Relaxed structures: amorphous SiO2/HfO2 with an oxide layer of 50% Nd and 50% Sr

Each slab has the added oxide between SiO2 below and HfO2 above. Learned potentials melted, quenched and relaxed it. DFT then relaxed only its middle, for up to 12 steps.

A slab (Hf24Nd4O106Si24Sr4), relaxed in r2SCAN:
162
Lattice="10.5 0 0 0 10.5 0 0 0 30" pbc="T T F"
O 4.485 0.013 5.088
O 4.401 7.62 5.151
O 4.502 2.638 5.635
O 2.312 8.982 5.728
Si 3.951 9.093 5.687
O 3.802 5.15 5.83
Si 5.057 1.201 6.085
O 6.688 1.162 6.25
Si 4.222 6.594 6.432
O 2.048 3.235 6.463
Si 3.596 3.694 6.479
O 0.42 6.954 6.865
Si 1.615 8.083 6.938
O 8.996 0.065 7.137
O 10.227 4.294 7.088
O 5.656 6.439 7.174
O 4.698 9.013 7.151
O 2.917 7.122 7.346
O 8.428 6.353 7.364
Si 7.608 0.792 7.566
O 4.47 0.941 7.603
Si 0.862 3.185 7.563
Si 9.959 5.845 7.604
O 0.477 1.61 7.746
O 0.916 9.347 7.739
Si 10.395 0.1 8
O 4.059 3.789 8.026
Si 6.963 6.134 8.066
Si 5.059 10.08 8.299
O 8.03 2.126 8.438
O 6.933 4.547 8.357
O 6.671 10.283 8.465
O 1.39 3.783 8.989
O 10.155 6.071 9.162
Si 7.424 3.357 9.32
O 6.985 6.882 9.491
Si 4.587 4.016 9.559
O 4.304 9.591 9.646
O 10 10.446 9.572
O 4.799 5.603 9.81
O 5.911 3.063 9.997
O 8.626 3.718 10.373
Si 1.864 4.26 10.427
Si 0.292 6.587 10.516
O 3.362 3.657 10.625
O 1.769 5.892 10.561
Si 5.974 6.375 10.696
O 0.223 8.178 10.823
Si 9.82 9.623 10.945
Si 4.394 9.066 11.201
O 5.514 7.832 11.309
O 8.38 9.184 11.435
O 0.773 3.66 11.505
Si 9.645 4.154 11.631
O 9.883 5.809 11.645
O 6.485 5.366 11.78
O 3.077 8.331 11.835
O 5.031 10.215 12.106
O 10.39 0.038 12.181
Sr 6.713 3.343 12.874
O 9.086 3.574 12.953
Nd 6.798 9.16 13.039
Si 2.974 7.619 13.35
O 2.863 6.001 13.44
Sr 10.148 7.735 13.364
Si 9.97 0.572 13.699
O 7.682 7.192 13.683
O 8.521 1.292 14.005
O 4.47 8.096 14.045
Nd 1.988 3.641 14.147
O 1.839 8.372 14.204
O 0.738 1.421 14.277
O 9.786 9.718 14.633
O 4.213 2.861 14.716
O 7.482 4.603 14.839
Si 7.927 6.169 14.906
O 9.526 6.389 15.206
O 0.045 3.993 15.279
Si 4.452 9.061 15.376
O 5.894 9.856 15.355
Sr 4.785 5.51 15.545
O 3.517 10.397 15.467
Hf 8.955 2.814 15.591
Hf 4.928 1.436 15.839
Nd 1.182 10.163 16.038
O 6.81 2.042 16.07
O 2.458 4.835 16.102
O 6.972 6.785 16.116
Hf 0.49 5.683 16.454
O 4.073 7.96 16.53
Sr 8.088 10.002 16.571
O 9.795 1.391 16.78
O 1.441 7.441 16.96
O 8.451 3.621 17.435
O 4.543 1.92 17.722
O 5.781 4.611 17.74
Si 2.812 7.966 17.656
O 0.632 4.313 17.841
O 9.364 6.296 17.829
O 10.245 9.524 17.863
O 2.615 9.536 17.977
O 1.783 1.449 18.139
Hf 6.705 2.797 18.148
Hf 7.248 6.355 18.057
Nd 2.756 3.686 18.299
O 7.353 0.881 18.555
O 7.746 8.358 18.594
Hf 10.388 0.825 18.858
O 3.231 7.141 18.924
Hf 9.67 4.343 19.133
Hf 9.883 7.918 19.242
O 5.117 9.893 19.163
Hf 3.333 0.49 19.317
O 5.741 6.737 19.322
O 7.736 5.004 19.563
O 9.502 2.424 19.844
Hf 7.101 9.863 19.871
O 3.845 4.629 20.091
O 10.404 5.929 20.057
O 6.159 2.979 20.167
O 9.14 10.063 20.183
O 1.28 3.62 20.339
Hf 4.446 8.131 20.263
Hf 5.789 5.027 20.37
O 0.792 8.466 20.409
O 1.123 0.78 20.576
O 3.752 1.887 20.796
O 3.349 9.792 20.965
O 8.946 7.609 21.126
O 6.295 8.477 21.155
Hf 0.15 2.347 21.627
Hf 2.753 4.092 21.699
O 3.858 7.16 21.816
Hf 5.497 2.207 22.007
Hf 10.164 9.324 21.951
O 6.31 0.274 22.134
O 6.331 5.871 22.064
Hf 10.255 5.959 22.051
O 1.765 5.644 22.279
Hf 2.668 0.553 22.514
O 9.858 3.978 22.56
Hf 7.531 7.596 22.595
O 9.817 0.809 22.656
O 1.916 2.481 22.686
O 4.55 4.105 22.788
O 1.383 9.608 22.817
O 7.338 2.684 22.852
O 0.296 7.519 23.065
Hf 2.388 7.677 23.069
O 8.473 9.275 23.212
O 4.385 1.295 23.338
O 8.594 6.018 23.301
Hf 8.106 0.934 23.772
Hf 5.192 5.818 23.811
O 3.505 9.409 23.769
Hf 5.424 9.86 23.751
O 5.99 7.888 23.921
Hf 8.23 4.061 23.986
O 3.438 6.549 24.313
O 6.576 4.819 24.785
O 6.664 0.241 24.942
O 8.829 2.405 24.891

A slab (Hf24Nd4O106Si24Sr4), relaxed in r2SCAN:
162
Lattice="10.5 0 0 0 10.5 0 0 0 29" pbc="T T F"
O 0.985 2.749 5.104
O 1.237 5.369 5.231
O 4.037 5.784 5.302
O 2.121 0.061 5.478
O 10.129 0.573 5.479
O 2.299 7.861 5.456
O 9.185 4.072 5.687
Si 1.067 1.28 5.813
Si 0.334 4.105 5.801
O 6.572 4.59 5.79
Si 2.515 6.272 5.779
O 6.233 7.219 5.85
O 8.583 8.67 5.783
O 7.373 2.01 5.866
Si 5.492 5.781 6.116
Si 7.741 3.559 6.318
O 6.373 9.893 6.323
Si 1.964 9.177 6.353
Si 9.562 9.841 6.392
Si 7.108 8.425 6.482
Si 7.122 0.737 6.881
O 0.416 9.106 6.903
O 8.574 0.166 7.408
O 1.441 1.63 7.382
O 0.587 4.054 7.402
O 2.531 6.176 7.397
O 5.068 5.57 7.676
O 2.905 9.26 7.679
O 3.155 3.699 7.947
O 7.752 3.458 7.973
O 7.347 8.009 8.042
O 6.284 1.317 8.138
Si 1.657 3.068 8.119
Si 3.575 5.255 8.231
Si 6.993 2.493 9.06
Si 2.559 9.405 9.255
Si 7.704 7.543 9.526
O 2.618 0.473 9.61
O 1.398 2.818 9.702
O 6.956 6.132 9.658
O 9.32 7.429 9.688
O 1.125 8.76 9.652
O 3.41 5.52 9.811
O 6.154 3.61 9.901
O 7.897 1.752 10.21
O 3.682 8.692 10.178
Si 7.145 4.79 10.506
Si 0.197 7.728 10.502
Si 2.188 1.635 10.611
O 8.689 4.418 10.564
O 0.988 6.274 10.629
O 7.142 8.447 10.73
Si 2.471 5.805 11.099
O 3.516 2.333 11.25
O 1.082 1.283 11.694
O 6.498 0.203 11.818
Si 7.57 1.393 11.798
Nd 10.161 3.254 11.765
Si 3.611 8.461 11.786
O 2.244 4.451 12.006
O 6.65 5.162 12.039
O 3.194 6.895 12.029
O 10.359 8.251 11.973
Si 6.633 9.124 12.139
O 5.089 8.626 12.443
O 8.992 1.202 12.531
O 6.787 2.595 12.548
Si 3.334 3.306 12.543
O 2.621 9.359 12.671
Sr 8.56 6.692 12.85
O 4.648 4.008 13.124
Si 6.289 4.004 13.151
O 7.604 8.81 13.33
Nd 0.353 10.164 13.271
O 9.141 4.278 13.369
O 2.66 2.472 13.702
O 6.768 4.271 14.642
Nd 3.788 8.889 14.845
O 1.249 1.017 15.157
Si 2.636 1.894 15.238
O 8.913 6.448 15.197
Hf 8.93 4.412 15.316
O 0.342 4.114 15.429
O 5.15 7.176 15.369
O 9.777 9.808 15.373
O 3.779 0.779 15.538
Sr 7.669 0.723 15.766
O 1.598 8.528 15.766
O 5.735 9.817 15.911
O 2.851 3.17 16.209
Sr 4.852 4.816 16.208
Hf 9.793 7.926 16.226
O 8.474 2.913 16.635
Hf 0.534 0.201 16.948
O 0.465 6.437 17.027
Hf 6.061 8.018 16.956
Hf 1.278 4.317 17.129
O 8.133 8.283 17.269
O 3.904 8.559 17.324
Hf 4.596 0.141 17.468
O 2.884 5.803 17.52
O 5.762 1.806 17.575
O 0.72 2.13 17.591
O 6.246 6.155 17.635
Hf 2.017 7.726 17.667
O 9.17 0.553 17.796
O 2.508 0.283 17.939
O 0.268 8.884 17.975
O 10.164 4.279 18.337
Hf 9.234 2.543 18.517
O 6.033 9.583 18.482
O 2.234 3.724 18.996
O 7.496 4.037 19.245
Sr 9.732 6.301 19.235
Hf 2.234 1.789 19.29
O 4.844 4.246 19.273
Hf 5.994 2.558 19.381
Nd 8.09 9.677 19.422
Hf 6.32 5.703 19.54
Hf 3.062 5.443 19.591
O 1.56 6.869 19.59
O 4.244 1.622 19.928
O 7.779 1.556 19.87
O 4.521 6.738 20.013
O 7.692 7.15 20.027
O 0.499 1.685 20.07
O 2.582 0.278 21.662
O 6.091 0.281 21.66
O 9.592 0.281 21.655
O 2.58 5.529 21.664
O 6.089 5.534 21.66
O 9.586 5.534 21.666
O 2.584 2.802 21.862
O 6.087 2.805 21.852
O 9.585 2.808 21.853
O 2.595 8.055 21.859
O 6.094 8.058 21.85
O 9.597 8.056 21.858
Hf 0.833 1.687 22.145
Hf 4.337 1.69 22.147
Hf 7.839 1.69 22.141
Hf 4.343 6.941 22.145
Hf 7.843 6.941 22.146
Hf 0.843 6.938 22.152
Hf 2.585 4.273 23.247
Hf 6.088 4.275 23.241
Hf 9.586 4.274 23.247
Hf 2.595 9.523 23.247
Hf 6.096 9.523 23.242
Hf 9.596 9.526 23.243
O 0.838 0.312 23.616
O 4.34 0.314 23.615
O 7.848 0.314 23.61
O 0.837 5.563 23.624
O 4.336 5.565 23.613
O 7.834 5.566 23.619
O 0.831 3.121 23.674
O 4.339 3.125 23.672
O 7.835 3.124 23.67
O 0.848 8.37 23.679
O 4.35 8.373 23.674
O 7.843 8.374 23.672

A slab (Hf24Nd4O106Si24Sr4), relaxed in r2SCAN:
162
Lattice="10.5 0 0 0 10.5 0 0 0 29" pbc="T T F"
O 5.09 1.649 5.141
O 3.092 10.142 5.124
O 2.459 2.173 5.157
O 7.808 2.2 5.406
O 2.63 7.328 5.431
Si 3.602 1.123 5.627
O 10.441 2.784 5.721
O 6.095 4.151 5.668
O 2.141 4.635 5.814
O 9.418 0.23 5.885
Si 6.279 2.517 5.858
O 0.182 6.115 5.877
Si 3.26 8.761 5.974
Si 1.507 3.139 6.053
Si 9.194 1.832 6.183
Si 1.749 6.162 6.207
O 4.846 8.746 6.197
O 8.343 5.433 6.314
O 9.32 8.074 6.441
O 6.265 6.781 6.613
Si 6.777 5.261 6.658
O 7.219 9.412 6.736
Si 9.443 6.507 6.812
Si 8.832 9.543 6.837
Si 6.088 8.315 7.104
O 3.617 1.126 7.257
O 6.202 2.205 7.457
O 2.619 8.9 7.452
O 1.699 2.822 7.648
O 8.988 1.961 7.807
O 1.749 6.509 7.814
O 6.53 4.688 8.158
Si 3.077 2.262 8.284
O 9.324 9.931 8.336
O 4.138 3.494 8.384
O 9.465 6.393 8.444
Si 5.746 3.326 8.535
Si 2.61 7.685 8.526
O 5.972 8.357 8.736
O 3.969 6.852 8.84
Si 9.42 0.936 8.999
Si 0.195 6.318 9.594
O 0.364 1.247 9.658
O 1.002 4.988 9.709
O 2.849 1.883 9.811
O 1.401 7.698 9.761
Si 5.029 7.656 9.865
O 5.95 2.883 10.061
O 8.349 1.205 10.188
Sr 3.131 4.669 10.457
O 5.808 6.476 10.646
O 4.051 8.554 10.742
Si 1.541 1.547 10.77
O 8.915 3.776 10.807
O 9.756 6.437 10.955
Si 8.627 2.276 11.383
O 1.873 0.29 11.647
O 1.446 2.967 11.602
Si 5.789 2.795 11.701
Si 9.084 5.154 11.701
Nd 2.034 8.659 12.043
O 5.351 4.34 12.084
Si 6.059 5.86 12.161
O 9.85 1.632 12.258
O 4.861 1.7 12.325
O 7.289 2.425 12.287
O 7.665 5.621 12.321
O 2.075 5.278 12.54
Si 1.081 4.045 12.79
O 10.049 4.616 12.904
O 0.025 9.405 13.093
Si 9.875 0.373 13.321
O 5.296 6.691 13.25
O 8.358 0.168 13.705
Nd 6.149 0.259 13.775
O 1.343 3.382 14.265
Sr 3.478 5.688 14.37
O 2.231 8.264 14.354
O 0.463 0.821 14.546
O 4.352 0.643 15.188
Hf 0.556 8.976 15.226
O 9.785 7.45 15.314
O 6.331 9.043 15.322
Si 0.861 2.241 15.356
O 4.909 4.105 15.665
O 6.861 1.652 15.777
O 9.878 2.683 15.947
Hf 7.968 8.19 15.97
O 7.148 6.358 16.088
O 9.152 9.944 16.126
Hf 4.984 2.166 16.154
Sr 3.963 8.905 16.244
O 2.052 2.004 16.38
Sr 9.329 5.12 16.358
O 3.81 6.449 16.627
Hf 8.643 1.2 16.761
Hf 5.649 5.396 16.976
O 1.378 9.191 17.005
O 7.095 4.141 17.681
O 1.345 4.758 17.826
O 8.6 7.955 17.883
O 10.267 1.092 18.111
O 4.647 1.902 18.052
Hf 2.907 5.908 18.352
O 5.728 8.09 18.442
O 7.629 0.992 18.547
Nd 2.166 1.207 18.556
O 4.611 5.119 18.733
O 9.291 5.428 18.819
O 2.936 7.859 18.877
Nd 0.428 8.332 19.031
O 4.005 10.434 19.446
Hf 5.804 1.157 19.506
Hf 7.663 4.424 19.535
Hf 7.526 8.184 19.476
Hf 0.346 4.447 19.589
Hf 9.535 0.951 19.897
O 9.174 3.059 19.883
Hf 4.447 8.617 19.852
O 9.003 9.524 19.956
O 1.423 2.78 20.074
O 1.384 6.181 20.057
O 1.122 10.172 20.065
O 6.486 2.863 20.207
O 7.075 6.333 20.157
O 6.375 9.769 20.214
O 0.029 1.112 21.763
O 5.279 1.107 21.775
O 0.025 4.608 21.764
O 5.274 4.602 21.777
O 0.027 8.11 21.765
O 5.276 8.098 21.776
O 2.558 1.107 21.959
O 7.807 1.105 21.968
O 2.554 4.611 21.961
O 7.801 4.602 21.977
O 2.556 8.109 21.961
O 7.805 8.104 21.972
Hf 1.441 2.858 22.242
Hf 1.44 6.359 22.245
Hf 1.441 9.859 22.245
Hf 6.69 2.852 22.263
Hf 6.69 6.353 22.263
Hf 6.693 9.854 22.259
Hf 4.025 1.105 23.356
Hf 9.282 1.106 23.354
Hf 4.023 4.606 23.357
Hf 9.282 4.603 23.355
Hf 4.023 8.105 23.357
Hf 9.28 8.105 23.355
O 0.077 2.858 23.721
O 5.32 2.852 23.736
O 0.076 6.356 23.721
O 5.321 6.351 23.736
O 0.075 9.861 23.72
O 5.319 9.855 23.726
O 2.878 2.858 23.772
O 8.135 2.852 23.788
O 2.878 6.359 23.776
O 8.136 6.356 23.785
O 2.877 9.857 23.779
O 8.134 9.857 23.785

A slab (Hf24Nd4O106Si24Sr4), relaxed in r2SCAN:
162
Lattice="10.5 0 0 0 10.5 0 0 0 29" pbc="T T F"
O 4.387 8.602 5.117
O 2.157 7.042 5.257
O 7.006 9.18 5.282
O 1.742 9.541 5.335
O 4.971 0.527 5.527
O 9.665 8.575 5.544
Si 2.89 8.423 5.692
Si 5.517 9.542 5.834
O 10.315 5.756 5.937
O 5.868 2.868 5.971
O 2.182 4.626 5.997
O 7.888 6.806 6.041
O 10.125 0.453 6.065
O 8.047 4.34 6.141
Si 8.16 8.385 6.116
Si 1.388 6 6.234
Si 0.329 9.527 6.154
O 3.144 2.26 6.28
Si 4.702 1.822 6.438
O 0.4 2.81 6.455
Si 8.85 5.644 6.605
Si 1.938 3.24 6.759
Si 7.188 3.207 6.863
Si 9.874 1.693 7.036
O 8.286 2.009 7.019
O 3.113 8.473 7.309
O 5.635 9.435 7.447
O 8.072 8.752 7.71
O 0.643 9.047 7.692
O 1.496 6.551 7.766
O 4.987 1.571 8.031
O 8.966 5.626 8.229
Si 1.843 8.073 8.233
O 1.97 3.516 8.344
O 6.578 3.609 8.333
O 10.328 1.296 8.521
Si 6.776 9.222 8.574
Si 5.442 2.725 9.121
O 6.554 7.866 9.446
O 2.035 0.31 9.571
O 4.285 3.711 9.599
O 7.066 10.373 9.645
Si 1.224 3.919 9.724
O 2.333 8.295 9.749
Si 8.968 5.45 9.84
Si 0.684 1.12 9.903
O 10.149 4.294 9.855
O 4.516 10.056 10.027
O 7.373 5.424 10.196
O 4.738 6.161 10.181
Si 2.963 9.707 10.313
O 5.85 1.918 10.462
O 2.211 4.961 10.474
Si 6.268 6.633 10.497
O 1.224 2.517 10.561
Si 5.823 0.313 10.692
Si 3.884 4.872 10.664
O 9.533 6.476 11.011
O 10.346 0.406 11.108
Sr 8.29 8.849 11.506
O 6.476 7.256 11.934
O 2.814 9.667 11.908
O 4.026 4.597 12.213
O 6.162 10.335 12.153
Si 9.694 6.116 12.686
Si 10.265 0.748 12.756
O 3.344 1.747 12.797
O 10.119 2.364 12.899
Nd 2.111 3.745 13.026
O 8.851 4.728 13.006
Si 2.832 0.277 13.134
O 0.704 5.737 13.132
O 9.123 10.256 13.265
O 9.194 7.492 13.385
O 1.192 0.371 13.489
Sr 5.042 8.036 13.672
Si 9.139 3.35 13.905
Sr 5.874 1.3 14.212
O 7.9 2.493 14.363
O 3.627 10.118 14.35
O 2.723 4.568 15.04
Hf 8.708 9.022 14.989
O 10.15 3.677 15.143
O 6.772 9.099 15.13
O 5.47 6.365 15.399
Nd 0.708 5.835 15.613
O 5.434 3.125 15.941
Sr 1.612 9.893 15.867
O 9.577 10.478 15.949
Hf 4.383 4.873 16.028
O 2.167 7.533 16.024
O 9.454 7.489 16.108
Nd 9.494 2.096 17.087
Nd 5.848 7.812 17.21
O 1.22 1.07 17.587
O 4.016 6.269 17.588
O 7.674 3.733 17.738
O 3.946 9.032 17.738
Hf 5.929 2.628 17.845
O 0.897 3.675 17.835
O 4.043 3.838 17.892
O 0.71 6.362 17.898
O 7.858 8.759 17.913
O 7.108 1.038 17.986
O 0.786 8.949 17.973
Hf 2.448 7.573 18.066
Hf 9.626 7.772 18.12
O 4.333 1.311 18.21
Hf 2.509 2.405 18.399
O 6.111 6.115 19.073
O 9.495 0.9 19.154
O 9.156 6.181 19.216
Hf 7.813 10.186 19.325
Hf 7.715 4.819 19.415
Hf 0.65 4.933 19.381
Hf 4.256 5.193 19.413
Hf 4.062 10.19 19.404
Hf 0.713 10.405 19.398
O 2.51 6.2 19.628
O 2.398 1.007 19.847
O 5.903 3.584 19.8
O 5.916 9.382 19.79
O 2.428 3.715 19.933
O 9.49 3.76 19.924
O 2.476 8.928 19.864
O 9.52 8.963 19.888
O 0.702 4.893 21.534
O 4.202 4.894 21.535
O 7.704 4.89 21.535
O 0.71 10.144 21.53
O 4.209 10.139 21.53
O 7.703 10.143 21.533
O 0.703 2.368 21.728
O 4.205 2.366 21.721
O 7.701 2.365 21.726
O 0.699 7.616 21.729
O 4.203 7.614 21.731
O 7.707 7.612 21.722
Hf 2.454 3.483 22.014
Hf 5.952 3.485 22.016
Hf 9.451 3.483 22.016
Hf 2.452 8.73 22.013
Hf 5.956 8.731 22.015
Hf 9.453 8.733 22.014
Hf 0.705 0.895 23.114
Hf 4.206 0.895 23.112
Hf 7.702 0.897 23.116
Hf 0.698 6.145 23.119
Hf 4.2 6.144 23.121
Hf 7.703 6.146 23.118
O 2.457 2.041 23.537
O 5.951 2.046 23.544
O 9.451 2.046 23.543
O 2.45 4.849 23.49
O 5.95 4.853 23.491
O 9.451 4.853 23.489
O 2.447 7.291 23.543
O 5.956 7.294 23.542
O 9.449 7.297 23.549
O 2.457 10.099 23.485
O 5.957 10.102 23.487
O 9.457 10.106 23.482

A slab (Hf24Nd4O106Si24Sr4), relaxed in r2SCAN:
162
Lattice="10.5 0 0 0 10.5 0 0 0 29" pbc="T T F"
O 2.104 0.169 5.25
O 1.002 2.716 5.187
O 2.278 7.878 5.209
O 9.487 4.816 5.305
O 1.642 5.239 5.316
O 3.65 2.209 5.452
O 10.461 9.365 5.512
Si 0.465 4.179 5.729
Si 2.14 1.703 5.802
Si 1.547 9.244 5.791
O 4.192 6.049 5.894
Si 2.596 6.413 5.914
O 9.032 7.354 5.895
O 7.857 9.764 5.858
O 6.905 5.936 5.953
O 5.622 3.816 6.051
O 6.033 1.217 6.224
Si 8.516 5.862 6.166
Si 9.152 8.893 6.324
Si 4.952 2.414 6.4
Si 5.515 5.344 6.567
Si 6.982 0.121 6.926
O 0.287 3.91 7.32
O 2.01 1.713 7.438
O 1.738 9.137 7.394
O 2.138 6.531 7.469
O 8.753 5.523 7.73
O 6.092 9.52 7.756
O 8.085 0.843 7.91
O 4.447 2.524 7.951
O 9.304 9.105 7.959
O 5.449 5.414 8.203
O 3.814 0.083 8.318
Si 2.284 7.912 8.291
Si 9.769 4.477 8.42
Si 3.244 1.565 8.48
O 3.886 8.082 8.54
Si 4.805 9.402 8.727
Si 8.861 10.3 8.944
O 9.154 3.264 9.208
O 10.381 5.548 9.517
O 1.54 7.606 9.689
Si 5.504 5.268 9.813
O 10.116 0.246 9.868
O 2.736 2.27 9.855
O 7.83 9.676 10.056
O 6.406 1.45 10.254
O 2.309 5.052 10.26
Si 1.121 6.16 10.313
O 5.309 9.5 10.267
O 4.668 3.947 10.379
O 7.02 5.166 10.364
Si 3.077 3.668 10.642
O 4.823 6.524 10.566
Si 6.534 10.456 10.749
Nd 7.764 3.08 10.877
Si 0.08 0.243 11.439
Sr 8.332 7.114 11.453
O 1.541 10.106 11.692
O 0.493 6.601 11.778
O 0.086 1.797 11.877
O 2.718 3.317 12.197
O 0.399 4.123 12.204
Si 5.01 6.67 12.177
O 6.901 0.02 12.351
O 4.127 0.315 12.392
O 9.467 9.94 12.372
O 6.316 7.54 12.521
Si 1.128 2.727 12.836
Si 2.62 0.028 12.876
O 3.771 7.417 12.918
O 4.878 5.23 12.977
Si 0.377 5.526 13.036
O 7.236 3.32 13.167
Si 8.231 10.409 13.382
O 2.057 1.458 13.474
Nd 4.87 2.598 13.529
O 9.384 5.512 13.648
Nd 5.09 9.236 13.923
O 1.571 5.78 14.07
O 8.633 1.279 14.165
O 2.659 9.632 14.21
O 0.399 2.949 14.337
Hf 8.915 3.474 14.252
Hf 3.542 5.892 14.398
O 7.685 9.349 14.443
O 5.138 0.912 14.947
O 3.958 4.092 15.231
O 4.345 7.249 15.649
Sr 1.575 0.815 15.742
Sr 7.115 0.57 16.118
O 8.653 3.889 16.098
Sr 9.674 7.424 17.16
Nd 4.334 3.75 17.532
O 3.03 1.616 17.55
O 5.816 5.655 17.619
Hf 4.554 7.309 17.64
O 5.713 9.172 17.646
O 8.341 9.395 17.618
O 0.543 9.488 17.626
O 0.372 1.936 17.723
O 0.234 5.27 17.691
O 5.679 1.795 17.812
O 8.36 1.835 17.818
Hf 9.612 3.591 17.846
O 3.07 6.053 18.101
O 3.233 8.869 18.097
Hf 4.329 0.191 18.281
Hf 9.546 0.293 18.356
O 8.076 7.164 19.048
O 8.107 3.996 19.096
O 2.787 3.724 19.229
Hf 1.527 5.39 19.224
Hf 7.062 8.974 19.235
Hf 1.788 2.018 19.276
Hf 6.954 2.082 19.332
Hf 6.844 5.593 19.326
Hf 1.651 9.131 19.286
O 2.908 0.309 19.715
O 0.77 7.306 19.651
O 5.546 7.337 19.7
O 5.632 0.238 19.809
O 8.134 0.232 19.781
O 0.401 0.275 19.848
O 0.31 3.658 19.753
O 5.67 3.752 19.754
O 1.547 2.02 21.433
O 6.794 2.015 21.421
O 1.55 5.517 21.44
O 6.797 5.522 21.424
O 1.547 9.012 21.433
O 6.795 9.014 21.428
O 4.267 2.008 21.621
O 9.522 2.018 21.623
O 4.272 5.511 21.63
O 9.524 5.515 21.627
O 4.271 9.009 21.628
O 9.522 9.016 21.621
Hf 0.138 0.265 21.913
Hf 5.385 0.261 21.91
Hf 0.14 3.766 21.922
Hf 5.383 3.76 21.905
Hf 0.141 7.266 21.918
Hf 5.389 7.261 21.915
Hf 2.803 2.007 23.018
Hf 8.05 2.015 23.007
Hf 2.806 5.508 23.023
Hf 8.05 5.515 23.01
Hf 2.803 9.007 23.018
Hf 8.053 9.015 23.01
O 1.511 0.264 23.384
O 3.954 0.257 23.443
O 6.759 0.271 23.379
O 9.2 0.265 23.436
O 1.511 3.76 23.396
O 3.954 3.755 23.44
O 6.758 3.767 23.373
O 9.198 3.764 23.442
O 1.511 7.267 23.395
O 3.954 7.257 23.445
O 6.76 7.266 23.389
O 9.2 7.267 23.436

A slab (Hf24Nd4O106Si24Sr4), relaxed in r2SCAN:
162
Lattice="10.5 0 0 0 10.5 0 0 0 29" pbc="T T F"
O 3.56 4.599 5.066
O 1.228 3.155 5.269
O 6.222 5.467 5.32
O 5.62 2.829 5.392
O 1.014 5.761 5.419
O 0.452 0.403 5.663
Si 5.069 4.354 5.712
Si 2.032 4.522 5.718
O 8.871 6.285 5.733
O 6.392 0.08 5.777
O 6.923 8.059 5.841
O 0.21 8.219 5.923
Si 7.275 6.494 6.075
Si 0.953 1.858 6.23
Si 10.4 6.647 6.22
Si 6.131 1.59 6.344
Si 10.399 9.663 6.596
Si 7.186 9.444 6.656
O 2.431 1.623 6.839
O 8.786 9.761 6.766
O 7.603 1.926 6.903
O 10.278 2.245 7.284
O 4.848 4.446 7.319
O 2.263 4.556 7.33
O 5.017 1.381 7.497
O 8.531 4.134 7.659
O 7.056 6.276 7.666
Si 8.781 2.547 7.791
O 0.083 6.417 7.83
Si 3.51 1.493 8.031
O 0.661 9.747 8.041
O 6.623 9.384 8.191
Si 3.548 4.322 8.288
Si 7.683 5.137 8.597
O 3.064 0.186 8.841
O 3.448 2.837 8.936
O 2.138 7.086 9.261
Si 1.49 10.255 9.316
O 8.773 2.155 9.364
O 6.507 4.301 9.365
Si 0.647 6.453 9.381
O 8.87 10.106 9.535
O 3.993 5.216 9.555
Si 7.35 9.519 9.664
O 8.577 5.739 9.755
O 0.612 0.963 9.933
O 4.378 8.641 9.883
Si 9.492 0.952 10.176
O 0.753 5.059 10.22
O 10.236 7.486 10.29
Si 3.012 7.983 10.292
Si 5.329 4.735 10.4
O 7.609 8.128 10.476
O 1.947 9.296 10.522
O 6.603 0.007 10.703
Si 8.755 6.989 10.745
Nd 4.386 0.222 10.949
O 4.912 3.427 11.27
O 5.841 5.933 11.318
O 2.277 3.43 11.58
Si 0.964 4.382 11.729
O 9.217 0.944 11.786
O 3.18 7.365 11.782
O 10.164 3.39 12.005
Si 3.684 3.123 12.346
O 8.564 6.532 12.266
O 3.86 1.565 12.712
O 4.96 9.328 12.729
Si 9.638 2.142 12.917
O 1.084 5.403 12.955
Si 3.878 8.14 13.039
Hf 6.62 6.35 13.067
Nd 7.269 10.066 13.104
O 8.089 2.416 13.474
O 3.828 4.003 13.669
O 4.775 6.989 13.802
O 7.26 8.002 14.047
O 2.651 8.594 13.963
O 0.06 1.601 14.067
O 7.02 4.791 14.116
Sr 9.781 5.95 14.481
Si 7.651 3.412 14.748
Nd 2.784 5.698 14.776
O 6.862 10.419 15.258
Sr 4.076 2.414 15.514
O 6.577 2.58 15.618
O 8.935 3.874 15.56
Nd 5.662 8.434 15.909
O 1.056 4.679 15.956
O 0.856 7.326 15.965
Hf 2.281 8.775 15.978
O 3.777 10.288 16.114
O 3.634 7.475 16.177
Sr 0.187 2.413 16.328
O 4.08 4.708 16.453
Hf 6.877 0.983 16.901
O 8.736 1.228 17.549
Hf 0.717 5.797 17.541
O 2.346 1.755 17.725
O 5.206 1.817 17.734
O 5.791 7.181 17.843
O 5.873 9.871 17.805
O 9.354 6.43 17.983
O 2.194 9.295 17.976
Hf 3.773 0.222 18.151
Hf 4.497 5.545 18.153
O 2.471 6.398 18.221
O 0.594 4.051 18.647
O 6.192 4.432 18.72
O 10.135 9.479 18.801
O 3.692 3.999 19.299
Hf 9.118 0.529 19.397
Hf 2.011 2.804 19.386
Sr 8.561 4.433 19.412
Hf 9.207 7.859 19.436
Hf 5.456 2.807 19.5
Hf 2.463 7.968 19.5
Hf 5.934 8.384 19.461
O 4.088 9.334 19.616
O 7.731 9.432 19.612
O 7.354 1.8 19.882
O 0.35 1.542 19.965
O 3.815 1.52 19.952
O 4.151 6.863 19.977
O 7.455 6.863 20.022
O 0.544 7.068 19.974
O 2.184 2.895 21.611
O 5.687 2.898 21.608
O 9.178 2.901 21.612
O 2.2 8.144 21.604
O 5.693 8.147 21.604
O 9.186 8.149 21.611
O 2.189 0.369 21.8
O 5.693 0.372 21.799
O 9.191 0.371 21.802
O 2.192 5.617 21.804
O 5.692 5.619 21.806
O 9.192 5.622 21.814
Hf 0.44 1.485 22.093
Hf 3.941 1.486 22.089
Hf 7.441 1.49 22.091
Hf 0.445 6.732 22.094
Hf 3.944 6.735 22.09
Hf 7.441 6.738 22.096
Hf 2.19 4.148 23.196
Hf 5.689 4.149 23.196
Hf 9.188 4.149 23.201
Hf 2.195 9.397 23.189
Hf 5.693 9.4 23.188
Hf 9.192 9.401 23.194
O 0.442 0.044 23.619
O 3.942 0.048 23.614
O 7.444 0.05 23.616
O 0.434 2.853 23.567
O 3.939 2.855 23.563
O 7.433 2.856 23.569
O 0.444 5.295 23.626
O 3.938 5.298 23.622
O 7.439 5.299 23.626
O 0.449 8.103 23.561
O 3.948 8.105 23.562
O 7.438 8.108 23.568
